Relaxed surfaces of TaNiSi (Pnma)

Miller indices refer to the conventional cell with roughly a = 6.2 Å, b = 3.7 Å, c = 7.0 Å. A slab's termination, or an adsorbate's site, needn't be the most stable one. Unless it was free, the lattice is the bulk crystal's, which may come from another functional.

A (210) slab (16 Ni, 16 Si and 16 Ta atoms), relaxed in r2SCAN:
48
Lattice="7.0107 0 0 0 9.5924 0 0 0 23.4819" pbc="T T F"
Si 2.656 2.354 7.418
Si 0.85 7.15 7.418
Ta 1.356 4.606 7.867
Ta 2.15 9.402 7.867
Ni 0.459 1.845 8.176
Ni 3.046 6.641 8.176
Ni 3.924 4.121 8.351
Ni 6.592 8.917 8.351
Ta 4.75 1.399 8.739
Si 6.144 3.624 8.682
Ta 5.766 6.195 8.739
Si 4.372 8.421 8.682
Si 0.805 0.414 9.913
Si 2.7 5.21 9.913
Ta 2.271 2.606 10.084
Ta 1.234 7.402 10.084
Ni 0.437 4.659 10.437
Ni 3.068 9.455 10.437
Ni 6.552 2.15 10.665
Ni 3.964 6.946 10.665
Ta 4.777 4.148 11.019
Ta 5.739 8.944 11.019
Si 4.34 1.57 11.283
Si 6.176 6.366 11.283
Si 0.835 3.226 12.199
Si 2.671 8.022 12.199
Ta 1.271 0.648 12.463
Ta 2.234 5.444 12.463
Ni 3.047 2.646 12.817
Ni 0.458 7.442 12.817
Ni 3.943 0.137 13.044
Ni 6.573 4.933 13.044
Ta 5.776 2.19 13.398
Ta 4.74 6.986 13.398
Si 4.311 4.382 13.569
Si 6.205 9.178 13.569
Ta 1.244 3.397 14.743
Ta 2.261 8.194 14.743
Si 2.639 1.172 14.799
Si 0.866 5.968 14.799
Ni 0.419 0.675 15.131
Ni 3.087 5.472 15.131
Ni 3.964 2.952 15.306
Ni 6.552 7.748 15.306
Ta 4.861 0.19 15.615
Ta 5.655 4.986 15.615
Si 6.161 2.442 16.064
Si 4.355 7.239 16.064

A (210) slab with N added as an adsorbate (1 N, 16 Ni, 16 Si and 16 Ta atoms), relaxed in r2SCAN with the first 28 atoms held:
49
Lattice="7.0107 0 0 0 9.5924 0 0 0 23.4819" pbc="T T F"
Si 2.656 2.354 6.168
Si 0.85 7.15 6.168
Ta 1.356 4.606 6.617
Ta 2.15 9.402 6.617
Ni 0.459 1.845 6.926
Ni 3.046 6.641 6.926
Ni 3.924 4.121 7.101
Ni 6.592 8.917 7.101
Si 6.144 3.624 7.432
Si 4.372 8.421 7.432
Ta 4.75 1.399 7.489
Ta 5.766 6.195 7.489
Si 0.805 0.414 8.663
Si 2.7 5.21 8.663
Ta 2.271 2.606 8.834
Ta 1.234 7.402 8.834
Ni 0.437 4.659 9.187
Ni 3.068 9.455 9.187
Ni 6.552 2.15 9.415
Ni 3.964 6.946 9.415
Ta 4.777 4.148 9.769
Ta 5.739 8.944 9.769
Si 4.34 1.57 10.033
Si 6.176 6.366 10.033
Si 0.835 3.226 10.949
Si 2.671 8.022 10.949
Ta 1.271 0.648 11.213
Ta 2.234 5.444 11.213
Ni 3.048 2.669 11.539
Ni 0.464 7.439 11.574
Ni 3.96 0.117 11.787
Ni 6.59 4.942 11.795
Ta 5.785 2.193 12.14
Ta 4.742 6.975 12.15
Si 4.331 4.377 12.308
Si 6.201 9.184 12.331
Si 2.657 1.231 13.424
Ta 1.232 3.393 13.497
Si 0.894 5.986 13.559
Ta 2.332 8.234 13.628
Ni 0.44 0.683 13.862
Ni 3.1 5.425 13.857
Ni 3.996 2.945 14.045
Ni 6.547 7.742 14.031
Ta 4.778 0.151 14.414
Ta 5.721 4.899 14.363
Si 6.175 2.384 14.831
Si 4.489 7.017 14.899
N 3.518 8.435 15.273
